Relaxed surfaces of YNiGa2 (Cmcm)

Miller indices refer to the conventional cell with roughly a = 4.1 Å, b = 10.1 Å, c = 6.6 Å. A slab's termination, or an adsorbate's site, needn't be the most stable one. Unless it was free, the lattice is the bulk crystal's, which may come from another functional.

A (010) slab (8 Ga, 4 Ni and 4 Y atoms), relaxed in RPBE:
16
Lattice="4.1607 0 0 0 6.7548 0 0 0 24.0964" pbc="T T F"
Y 0 5.066 7.9
Ga 2.08 0.397 8.43
Ga 2.08 2.98 8.43
Ni 0 1.689 9.089
Ni 2.08 5.066 9.957
Ga 0 3.721 10.606
Ga 0 6.412 10.606
Y 2.08 1.689 11.363
Y 2.08 5.066 12.734
Ga 0 0.343 13.49
Ga 0 3.034 13.49
Ni 2.08 1.689 14.14
Ni 0 5.066 15.008
Ga 2.08 3.774 15.667
Ga 2.08 6.358 15.667
Y 0 1.689 16.196

A (010) slab with H added as an adsorbate (16 Ga, 1 H, 8 Ni and 8 Y atoms), relaxed in RPBE with the first 16 atoms held:
33
Lattice="4.1607 6.7548 0 -4.1607 6.7548 0 0 0 24.0964" pbc="T T F"
Y 0 5.066 6.65
Y 0 11.821 6.65
Ga -2.08 7.152 7.18
Ga 2.08 7.152 7.18
Ga -2.08 9.735 7.18
Ga 2.08 9.735 7.18
Ni 0 1.689 7.839
Ni 0 8.443 7.839
Ni -2.08 5.066 8.707
Ni 2.08 5.066 8.707
Ga 0 3.721 9.356
Ga 0 6.412 9.356
Ga 0 10.475 9.356
Ga 0 13.166 9.356
Y -2.08 8.443 10.113
Y 2.08 8.443 10.113
Y -2.076 5.063 11.484
Y 2.074 5.059 11.483
Ga -0.003 0.318 12.187
Ga 0.003 3.005 12.241
Ga 0.005 7.087 12.213
Ga -0.006 9.8 12.274
Ni -2.087 8.383 12.888
Ni 2.084 8.399 12.871
Ni -0.014 5.02 13.738
Ni -0.004 11.856 13.832
Ga -2.038 3.699 14.371
Ga 2.037 3.708 14.384
Ga -1.974 6.332 14.43
Ga 1.981 6.33 14.394
Y -0.002 1.548 14.928
Y 0.003 8.453 14.951
H 0.289 12.747 15.152

A (010) slab with H added as an adsorbate (16 Ga, 1 H, 8 Ni and 8 Y atoms), relaxed in RPBE with the first 16 atoms held:
33
Lattice="4.1607 6.7548 0 -4.1607 6.7548 0 0 0 24.0964" pbc="T T F"
Y 0 5.066 6.65
Y 0 11.821 6.65
Ga -2.08 7.152 7.18
Ga 2.08 7.152 7.18
Ga -2.08 9.735 7.18
Ga 2.08 9.735 7.18
Ni 0 1.689 7.839
Ni 0 8.443 7.839
Ni -2.08 5.066 8.707
Ni 2.08 5.066 8.707
Ga 0 3.721 9.356
Ga 0 6.412 9.356
Ga 0 10.475 9.356
Ga 0 13.166 9.356
Y -2.08 8.443 10.113
Y 2.08 8.443 10.113
Y 2.081 5.05 11.473
Y -2.08 5.084 11.471
Ga -0.005 0.357 12.303
Ga -0.006 3.019 12.304
Ga 0.005 7.112 12.303
Ga 0.006 9.774 12.304
Ni -2.08 8.444 12.93
Ni 2.08 8.437 12.912
Ni -0.002 5.066 13.77
Ni 0.002 11.821 13.77
Ga -2.081 3.822 14.325
Ga 2.08 6.301 14.34
Ga 2.08 3.695 14.41
Ga -2.081 6.434 14.416
Y -0.251 1.685 15.18
Y 0.25 8.44 15.181
H 2.08 8.431 16.448

A (010) slab with H added as an adsorbate (16 Ga, 1 H, 8 Ni and 8 Y atoms), relaxed in RPBE with the first 16 atoms held:
33
Lattice="4.1607 6.7548 0 -4.1607 6.7548 0 0 0 24.0964" pbc="T T F"
Y 0 5.066 6.65
Y 0 11.821 6.65
Ga -2.08 7.152 7.18
Ga 2.08 7.152 7.18
Ga -2.08 9.735 7.18
Ga 2.08 9.735 7.18
Ni 0 1.689 7.839
Ni 0 8.443 7.839
Ni -2.08 5.066 8.707
Ni 2.08 5.066 8.707
Ga 0 3.721 9.356
Ga 0 6.412 9.356
Ga 0 10.475 9.356
Ga 0 13.166 9.356
Y -2.08 8.443 10.113
Y 2.08 8.443 10.113
Y -2.086 5.066 11.481
Y 2.086 5.066 11.481
Ga 0 0.355 12.228
Ga 0 3.067 12.235
Ga 0 7.066 12.235
Ga 0 9.777 12.228
Ni -2.08 8.443 12.873
Ni 2.08 8.443 12.873
Ni 0 11.821 13.731
Ni 0 5.066 13.873
Ga -2.17 3.749 14.38
Ga 2.17 3.749 14.38
Ga -2.17 6.383 14.38
Ga 2.17 6.383 14.38
Y 0 1.793 14.932
Y 0 8.34 14.932
H 0 5.066 15.397

A (010) slab with N added as an adsorbate (16 Ga, 1 N, 8 Ni and 8 Y atoms), relaxed in RPBE with the first 16 atoms held:
33
Lattice="4.1607 6.7548 0 -4.1607 6.7548 0 0 0 24.0964" pbc="T T F"
Y 0 5.066 6.65
Y 0 11.821 6.65
Ga -2.08 7.152 7.18
Ga 2.08 7.152 7.18
Ga -2.08 9.735 7.18
Ga 2.08 9.735 7.18
Ni 0 1.689 7.839
Ni 0 8.443 7.839
Ni -2.08 5.066 8.707
Ni 2.08 5.066 8.707
Ga 0 3.721 9.356
Ga 0 6.412 9.356
Ga 0 10.475 9.356
Ga 0 13.166 9.356
Y -2.08 8.443 10.113
Y 2.08 8.443 10.113
Y 2.08 5.051 11.448
Y -2.08 5.055 11.507
Ga 0.013 0.364 12.295
Ga 0.006 3.024 12.306
Ga -0.013 7.119 12.295
Ga -0.006 9.779 12.306
Ni 2.08 8.461 12.838
Ni -2.08 8.457 12.918
Ni 0.003 5.079 13.751
Ni -0.003 11.834 13.751
Ga 2.08 6.328 14.271
Ga 2.08 3.731 14.378
Ga -2.08 6.506 14.412
Ga -2.08 3.972 14.459
Y -0.212 1.77 15.192
Y 0.212 8.525 15.192
N 2.08 9.359 15.827

A (010) slab with N added as an adsorbate (16 Ga, 1 N, 8 Ni and 8 Y atoms), relaxed in RPBE with the first 16 atoms held:
33
Lattice="4.1607 6.7548 0 -4.1607 6.7548 0 0 0 24.0964" pbc="T T F"
Y 0 5.066 6.65
Y 0 11.821 6.65
Ga -2.08 7.152 7.18
Ga 2.08 7.152 7.18
Ga -2.08 9.735 7.18
Ga 2.08 9.735 7.18
Ni 0 1.689 7.839
Ni 0 8.443 7.839
Ni -2.08 5.066 8.707
Ni 2.08 5.066 8.707
Ga 0 3.721 9.356
Ga 0 6.412 9.356
Ga 0 10.475 9.356
Ga 0 13.166 9.356
Y -2.08 8.443 10.113
Y 2.08 8.443 10.113
Y -2.079 5.074 11.494
Y 2.081 5.058 11.494
Ga 0.006 0.344 12.274
Ga 0.006 3.033 12.274
Ga -0.004 7.099 12.273
Ga -0.004 9.788 12.273
Ni -2.079 8.443 12.87
Ni 2.082 8.443 12.882
Ni 0.002 5.066 13.818
Ni 0.002 11.821 13.818
Ga -2.078 3.738 14.33
Ga 2.082 6.395 14.33
Ga 2.082 3.811 14.517
Ga -2.078 6.321 14.517
Y 0.101 1.689 15.065
Y -0.097 8.443 15.064
N 2.082 8.443 15.162
